Relaxed surfaces of Bi2Te3 (R-3m)

Miller indices refer to the conventional cell with roughly a = 4.4 Å, c = 31.3 Å. A slab's termination, or an adsorbate's site, needn't be the most stable one. Unless it was free, the lattice is the bulk crystal's, which may come from another functional.

A (0001) slab with H added as an adsorbate (6 Bi, 1 H and 9 Te atoms, net moment 1 μB), relaxed in RPBE with the first 9 atoms held:
16
Lattice="0 7.6086 0 -6.5892 3.8043 0 0 0 22.0624" pbc="T T F"
Te 0 0 5.907
Te -2.196 3.804 5.907
Te -4.393 7.609 5.907
Bi -2.196 1.268 7.668
Bi -4.393 5.072 7.668
Bi 0 5.072 7.668
Te -4.393 2.536 9.781
Te 0 2.536 9.781
Te -2.196 6.341 9.781
Bi -2.17 3.792 11.85
Bi -0.073 7.626 11.902
Bi -4.442 7.664 11.904
Te -0.056 5.114 13.638
Te -2.259 8.905 13.64
Te -4.676 5.236 13.943
H -5.987 5.992 14.745

A (0001) slab (6 Bi and 9 Te atoms), relaxed in RPBE with the first 9 atoms held:
15
Lattice="0 7.6086 0 -6.5892 3.8043 0 0 0 22.0624" pbc="T T F"
Te 0 0 5.907
Te -2.196 3.804 5.907
Te -4.393 7.609 5.907
Bi -2.196 1.268 7.668
Bi -4.393 5.072 7.668
Bi 0 5.072 7.668
Te -4.393 2.536 9.781
Te 0 2.536 9.781
Te -2.196 6.341 9.781
Bi -0.007 0.004 11.903
Bi -2.202 3.808 11.893
Bi -4.399 7.614 11.903
Te -2.203 1.276 13.659
Te -4.397 5.075 13.655
Te -0.01 5.075 13.659
